Relaxed structures: C2/m CuAl(11-2) on Im-3m Mo(110)

1 cell of CuAl(11-2) on 8 of Mo(110), with [1-10] along [001]; the film is strained by +4.3% and −0.1% in the plane and −1.3% along its normal. The learned potential PET-MAD placed the film on the substrate, for up to three pairs of terminations. DFT then relaxed up to 6 Å on each side of the interface, with the rest of the substrate held and the rest of the film rigid, and the same atoms of each slab alone.

The interface (25 Al, 25 Cu and 48 Mo atoms), relaxed in r2SCAN+rVV10:
98
Lattice="3.6359 5.142 0 -7.2719 5.142 0 0 0 38.4" pbc="T T F"
Mo -1.819 1.288 7.324
Mo 0.908 1.288 7.324
Mo -5.455 3.859 7.324
Mo -2.728 3.859 7.324
Mo -0.001 3.859 7.324
Mo 2.726 3.859 7.324
Mo -3.637 6.43 7.324
Mo -0.91 6.43 7.324
Mo 0 0 9.444
Mo -3.636 2.571 9.444
Mo -0.909 2.571 9.444
Mo 1.818 2.571 9.444
Mo -4.545 5.142 9.444
Mo -1.818 5.142 9.444
Mo 0.909 5.142 9.444
Mo -2.727 7.713 9.444
Mo -1.818 1.286 11.67
Mo 0.909 1.286 11.67
Mo -5.454 3.857 11.67
Mo -2.727 3.857 11.67
Mo 0 3.857 11.67
Mo 2.727 3.857 11.67
Mo -3.636 6.428 11.67
Mo -0.909 6.428 11.67
Mo -3.634 2.57 13.894
Mo -0.911 2.565 13.9
Mo 1.811 2.577 13.89
Mo -4.549 5.144 13.882
Mo -1.813 5.141 13.887
Mo 0.904 5.14 13.896
Mo 3.629 5.146 13.894
Mo -2.728 7.712 13.89
Mo 0.904 1.278 16.111
Mo -5.452 3.865 16.097
Mo -2.735 3.864 16.107
Mo -0.006 3.859 16.118
Mo 2.695 3.872 16.119
Mo -3.645 6.43 16.073
Mo -0.877 6.418 16.115
Mo 1.809 6.409 16.151
Mo 1.775 2.518 18.25
Mo -1.825 5.142 18.225
Mo -2.675 7.768 18.176
Mo -0.934 2.538 18.259
Mo -4.569 5.158 18.309
Mo -3.628 2.612 18.389
Mo -3.645 10.251 18.414
Mo 0.927 5.147 18.48
Cu -3.507 6.892 20.295
Cu -0.625 3.773 20.438
Al -1.011 6.296 20.407
Al -3.096 4.56 20.464
Al 2.188 3.66 20.573
Cu -5.805 6.218 20.574
Al -2.023 8.884 20.564
Al -1.001 1.195 20.663
Cu -2.906 2.487 21.411
Cu 0.701 5.174 21.917
Cu 0.582 2.647 22.39
Al -4.203 6.833 22.609
Al -1.472 4.157 22.794
Cu -4.159 4.263 22.816
Al -6.554 5.385 22.859
Cu -1.531 1.48 23.279
Al -0.563 6.821 23.345
Al 2.056 4.029 23.741
Cu -2.629 8.327 23.793
Cu -2.635 5.802 24.314
Cu -2.65 3.317 24.832
Al -0.005 2.441 24.898
Al -4.725 4.827 25.279
Cu -3.679 10.142 25.394
Al 1.206 6.164 25.554
Cu -1.186 7.324 25.71
Al -3.773 7.494 25.825
Cu 1.397 3.876 26.243
Al -1.207 4.755 26.202
Cu -5.881 6.504 26.765
Cu -2.256 9.121 27.3
Al -3.249 3.107 27.368
Al 2.936 5.504 27.775
Cu 0.335 5.685 27.868
Al -1.956 6.878 28.096
Cu -4.426 7.994 28.155
Al 0.252 3.016 28.29
Al -4.369 5.433 28.556
Cu -1.827 4.538 28.67
Cu -1.948 2.057 29.325
Cu 1.773 4.671 29.793
Al -2.952 8.977 29.821
Cu -2.949 6.449 30.323
Al -0.357 5.932 30.373
Cu -0.307 3.494 30.614
Al -5.18 7.605 30.642
Al -0.141 1.056 30.698
Al -2.803 3.947 30.891
Cu -5.019 5.248 30.986
Cu -1.244 7.969 31.202

The strained slab of C2/m CuAl(11-2) alone (25 Al and 25 Cu atoms), relaxed in r2SCAN+rVV10:
50
Lattice="3.6359 5.142 0 -7.2719 5.142 0 0 0 25.6" pbc="T T F"
Cu -3.496 6.998 7.232
Al -3.428 4.627 7.446
Al -1.206 6.171 7.548
Al 1.966 3.458 7.601
Cu -0.969 3.599 7.619
Al -0.901 1.037 7.915
Cu -5.633 6.002 7.868
Al -2.188 8.684 8.256
Cu -3.024 2.473 8.407
Cu 0.621 5.128 8.856
Cu 0.495 2.651 9.488
Al -4.084 6.846 9.636
Al -1.563 4.169 9.907
Cu -4.134 4.302 10.006
Al -6.518 5.488 10.159
Cu -1.628 1.486 10.368
Al -0.586 6.831 10.44
Al 1.999 4.053 10.809
Cu -2.667 8.346 10.895
Cu -2.651 5.817 11.468
Al -0.083 2.466 12.023
Cu -2.69 3.316 11.965
Al -4.763 4.831 12.401
Cu -3.717 10.146 12.516
Al 1.168 6.167 12.675
Cu -1.224 7.328 12.831
Al -3.811 7.498 12.947
Al -1.245 4.758 13.324
Cu 1.359 3.88 13.364
Cu -5.919 6.508 13.887
Cu -2.294 9.124 14.421
Al -3.287 3.111 14.489
Al 2.898 5.508 14.897
Cu 0.297 5.689 14.989
Al -1.994 6.882 15.218
Cu -4.464 7.998 15.277
Al 0.214 3.02 15.412
Al -4.407 5.436 15.677
Cu -1.865 4.542 15.791
Cu -1.986 2.061 16.447
Cu 1.735 4.675 16.914
Al -2.99 8.981 16.943
Cu -2.986 6.452 17.444
Al -0.395 5.936 17.494
Cu -0.345 3.498 17.736
Al -0.179 1.06 17.82
Al -5.218 7.609 17.764
Al -2.84 3.951 18.013
Cu -5.058 5.252 18.107
Cu -1.282 7.973 18.324

The interface (25 Al, 25 Cu and 48 Mo atoms), relaxed in r2SCAN+rVV10:
98
Lattice="3.6359 5.142 0 -7.2719 5.142 0 0 0 38.4" pbc="T T F"
Mo -1.819 1.288 7.335
Mo 0.908 1.288 7.335
Mo -5.455 3.859 7.335
Mo -2.728 3.859 7.335
Mo -0.001 3.859 7.335
Mo 2.726 3.859 7.335
Mo -3.637 6.43 7.335
Mo -0.91 6.43 7.335
Mo 0 0 9.456
Mo -3.636 2.571 9.456
Mo -0.909 2.571 9.456
Mo 1.818 2.571 9.456
Mo -4.545 5.142 9.456
Mo -1.818 5.142 9.456
Mo 0.909 5.142 9.456
Mo -2.727 7.713 9.456
Mo -1.818 1.286 11.681
Mo 0.909 1.286 11.681
Mo -5.454 3.857 11.681
Mo -2.727 3.857 11.681
Mo 0 3.857 11.681
Mo 2.727 3.857 11.681
Mo -3.636 6.428 11.681
Mo -0.909 6.428 11.681
Mo -3.63 2.582 13.895
Mo -0.905 2.564 13.909
Mo -4.555 5.138 13.912
Mo 0.909 5.134 13.893
Mo 3.635 5.14 13.909
Mo -1.815 5.159 13.899
Mo -5.452 7.708 13.909
Mo -2.738 7.711 13.902
Mo -1.803 1.298 16.093
Mo 0.018 3.841 16.126
Mo 2.711 3.839 16.127
Mo -5.454 3.872 16.13
Mo -2.719 3.875 16.116
Mo -0.913 6.43 16.069
Mo -6.359 6.417 16.17
Mo -3.666 6.428 16.155
Mo -3.535 2.617 18.187
Mo 0.851 5.172 18.248
Mo 3.539 5.079 18.265
Mo -1.785 5.225 18.288
Mo -2.731 7.67 18.262
Mo -0.836 2.633 18.363
Mo -4.58 5.069 18.479
Mo -5.437 7.701 18.502
Cu -2.18 1.639 20.324
Cu -2.606 4.043 20.411
Al -1.036 7.952 20.435
Al 0.546 0.996 20.451
Al 1.728 4.45 20.613
Al -3.325 6.334 20.604
Cu -3.283 8.8 20.622
Cu -0.594 5.486 20.776
Al -0.645 3.062 21.514
Cu -5.253 7.527 21.701
Cu -5.096 4.891 21.924
Al 0.687 6.724 22.689
Cu -1.853 7.58 22.653
Al -1.776 5.16 22.965
Al -3.791 9.167 23.027
Cu 0.799 4.186 23.115
Al 0.734 1.458 23.539
Cu -3.927 6.403 23.479
Cu -1.374 3.011 24.014
Al -4.009 3.833 23.976
Cu 2.271 5.639 24.511
Al -2.407 7.386 25.116
Cu -5.016 8.27 25.074
Al 0.156 4.647 25.493
Cu -2.433 4.82 25.608
Al -4.82 5.983 25.768
Cu 0.06 2.001 25.924
Al -2.527 2.172 26.039
Cu -4.612 3.694 26.449
Al -3.597 9.716 26.416
Cu -1.005 6.332 26.972
Cu -1.013 3.793 27.51
Al 1.623 2.922 27.611
Al -3.074 5.319 27.996
Cu -5.674 5.502 28.047
Al -0.753 1.522 28.257
Cu -3.155 2.702 28.4
Al -2.109 7.981 28.513
Al 0.472 5.297 28.725
Cu -4.183 9.496 28.915
Cu -4.298 7.008 29.556
Cu -4.284 4.519 29.995
Al -1.473 3.466 30.106
Al -6.389 5.933 30.484
Cu 1.976 6.132 30.532
Al 1.586 3.536 30.737
Cu -2.715 8.53 30.803
Al -2.463 5.977 30.852
Al -0.235 7.482 30.879
Cu -0.185 5.129 31.171

The strained slab of C2/m CuAl(11-2) alone (25 Al and 25 Cu atoms), relaxed in r2SCAN+rVV10:
50
Lattice="3.6359 5.142 0 -7.2719 5.142 0 0 0 24" pbc="T T F"
Al -1.04 7.912 6.513
Cu -2.351 1.682 6.622
Al 0.13 0.711 6.789
Al 1.523 4.443 6.803
Cu -3.397 8.584 6.895
Cu -0.753 5.505 7.207
Al -3.239 6.18 7.217
Al -0.618 3.052 7.668
Cu -5.428 7.381 7.734
Cu -2.905 3.836 7.816
Cu -5.271 4.843 8.124
Cu -1.823 7.597 8.936
Al 0.695 6.637 9.017
Al -3.879 9.077 9.255
Cu 0.803 4.097 9.409
Al -1.639 5.268 9.517
Cu -4.021 6.45 9.711
Al 0.702 1.44 9.784
Cu -1.391 2.979 10.242
Al -4.021 3.882 10.228
Cu 2.263 5.612 10.801
Cu -5.022 8.252 11.348
Al -2.413 7.369 11.389
Al 0.151 4.63 11.767
Cu -2.439 4.803 11.881
Al -4.826 5.966 12.041
Cu 0.055 1.984 12.197
Al -2.533 2.155 12.312
Cu -4.617 3.677 12.722
Al -3.603 9.699 12.689
Cu -1.01 6.315 13.245
Cu -1.019 3.776 13.784
Al 1.617 2.905 13.884
Al -3.08 5.302 14.269
Cu -5.68 5.485 14.32
Al -0.758 1.505 14.53
Cu -3.161 2.685 14.674
Al -2.114 7.964 14.786
Al 0.466 5.28 14.998
Cu -4.189 9.479 15.188
Cu -4.304 6.991 15.83
Cu -4.29 4.502 16.269
Al -1.479 3.449 16.379
Al -6.394 5.916 16.757
Cu 1.97 6.115 16.806
Al 1.58 3.519 17.01
Al -2.469 5.96 17.125
Cu -2.721 8.513 17.076
Al -0.241 7.465 17.152
Cu -0.191 5.112 17.445

The interface (25 Al, 25 Cu and 48 Mo atoms), relaxed in r2SCAN+rVV10:
98
Lattice="3.6359 5.142 0 -7.2719 5.142 0 0 0 38.4" pbc="T T F"
Mo -1.819 1.288 7.29
Mo 0.908 1.288 7.29
Mo -5.455 3.859 7.29
Mo -2.728 3.859 7.29
Mo -0.001 3.859 7.29
Mo 2.726 3.859 7.29
Mo -3.637 6.43 7.29
Mo -0.91 6.43 7.29
Mo 0 0 9.411
Mo -3.636 2.571 9.411
Mo -0.909 2.571 9.411
Mo 1.818 2.571 9.411
Mo -4.545 5.142 9.411
Mo -1.818 5.142 9.411
Mo 0.909 5.142 9.411
Mo -2.727 7.713 9.411
Mo -1.818 1.286 11.636
Mo 0.909 1.286 11.636
Mo -5.454 3.857 11.636
Mo -2.727 3.857 11.636
Mo 0 3.857 11.636
Mo 2.727 3.857 11.636
Mo -3.636 6.428 11.636
Mo -0.909 6.428 11.636
Mo -1.82 5.142 13.848
Mo -0.002 0.005 13.867
Mo -3.638 2.572 13.856
Mo -0.904 2.567 13.862
Mo -4.556 5.145 13.867
Mo 0.913 5.138 13.862
Mo -5.451 7.716 13.858
Mo -2.735 7.716 13.851
Mo -0.922 6.435 16.028
Mo -1.811 1.291 16.099
Mo 0.887 1.296 16.12
Mo -2.718 3.84 16.064
Mo 0.016 3.835 16.074
Mo -3.664 6.432 16.067
Mo -4.529 8.998 16.099
Mo -1.836 8.997 16.079
Mo -1.83 5.121 18.126
Mo 0.908 5.192 18.197
Mo 1.836 2.601 18.309
Mo -4.545 5.154 18.257
Mo -2.719 7.668 18.296
Mo -0.053 7.69 18.255
Mo 0.005 0.013 18.35
Mo -0.863 2.612 18.429
Cu -2.633 4.001 20.24
Cu 1.099 6.667 20.301
Al -4.983 3.598 20.402
Al 0.89 1.579 20.523
Cu 0.79 4.141 20.528
Al -1.201 6.011 20.541
Al -4.077 8.554 20.546
Cu -3.875 6.08 20.689
Cu -0.983 2.857 21.455
Al 2.316 5.5 21.934
Cu -6.125 4.892 22.014
Cu -2.42 7.477 22.291
Cu -2.371 4.98 22.701
Al 0.153 4.153 23.073
Al -4.5 6.448 23.18
Cu 0.199 1.588 23.399
Al -2.375 2.615 23.366
Cu -4.573 3.823 23.679
Al -3.585 9.056 23.889
Al -1.04 6.4 24.19
Cu 1.67 5.561 24.347
Cu 1.633 2.99 24.837
Cu -5.647 5.647 25.343
Al -3.039 4.764 25.384
Al -0.475 2.025 25.762
Cu -3.064 2.197 25.877
Al -1.816 8.503 26.037
Cu 3.065 4.521 26.192
Al 0.477 4.692 26.308
Cu -1.606 6.206 26.718
Al -4.204 7.063 26.659
Cu -1.628 3.702 27.199
Cu -1.61 1.149 27.802
Al -6.282 5.476 27.852
Al -3.69 2.67 28.266
Cu -2.661 8.008 28.299
Al 2.19 3.975 28.486
Cu -0.153 5.205 28.668
Al -2.712 5.322 28.798
Cu -4.73 6.837 29.225
Al -0.787 2.857 29.386
Cu -4.958 4.396 29.79
Cu -1.286 7.047 30.276
Al 1.449 5.963 30.436
Al 0.643 0.919 30.63
Cu 1.208 3.458 30.685
Al -3.436 8.45 30.736
Al -3.068 3.357 31.018
Cu -3.278 5.867 31.113
Al -0.899 4.836 31.231

The strained slab of C2/m CuAl(11-2) alone (25 Al and 25 Cu atoms), relaxed in r2SCAN+rVV10:
50
Lattice="3.6359 5.142 0 -7.2719 5.142 0 0 0 25.6" pbc="T T F"
Cu -2.673 4.16 6.952
Cu 0.765 6.79 7.536
Cu 0.726 4.32 7.934
Al -1.36 5.825 8.057
Cu -3.953 5.945 8.249
Al -4.115 8.451 8.181
Al 0.913 1.909 8.266
Cu -1.289 3.091 8.639
Al -4.097 3.41 8.663
Al 2.298 5.693 9.106
Cu -6.093 4.849 9.175
Cu -2.435 7.436 9.711
Cu -2.456 4.954 10.229
Al 0.125 4.102 10.356
Al -4.561 6.452 10.625
Cu 0.149 1.519 10.807
Al -2.285 2.644 10.88
Cu -4.639 3.814 11.108
Al -3.611 9.143 11.198
Al -1.025 6.365 11.602
Cu 1.597 5.523 11.656
Cu 1.598 3.001 12.208
Cu -5.678 5.641 12.736
Al -3.069 4.757 12.777
Al -0.506 2.018 13.155
Cu -3.095 2.191 13.27
Al -1.846 8.496 13.429
Cu 3.034 4.515 13.585
Al 0.447 4.685 13.7
Cu -1.636 6.2 14.111
Al -4.234 7.056 14.051
Cu -1.658 3.695 14.592
Al -6.313 5.469 15.245
Cu 1.995 6.284 15.195
Al -3.72 2.663 15.659
Cu -2.691 8.001 15.692
Al 2.159 3.968 15.879
Cu -0.184 5.198 16.06
Al -2.742 5.315 16.19
Cu -4.761 6.83 16.618
Al -0.817 2.85 16.779
Cu -4.989 4.39 17.183
Cu -1.316 7.041 17.668
Al 1.418 5.957 17.829
Al 0.613 0.912 18.023
Cu 1.178 3.451 18.077
Al -3.466 8.444 18.129
Al -3.098 3.35 18.411
Cu -3.308 5.86 18.505
Al -0.93 4.83 18.623
